Relaxed crystal structures

Sc7Sb2Te2 (Imm2), relaxed in r2SCAN:
{"group": "Imm2", "cell": {"a": 4.067, "b": 14.451, "c": 8.945}, "sites": [["Sc", "2a", 0, 0, 0], ["Sc", "4d", 0, 0.1219, 0.403], ["Sc", "4d", 0, 0.3228, 0.6186], ["Sc", "4d", 0, 0.349, 0.2202], ["Sb", "4d", 0, 0.2352, 0.9184], ["Te", "2a", 0, 0, 0.6639], ["Te", "2b", 0, 0.5, 0.7577]]}
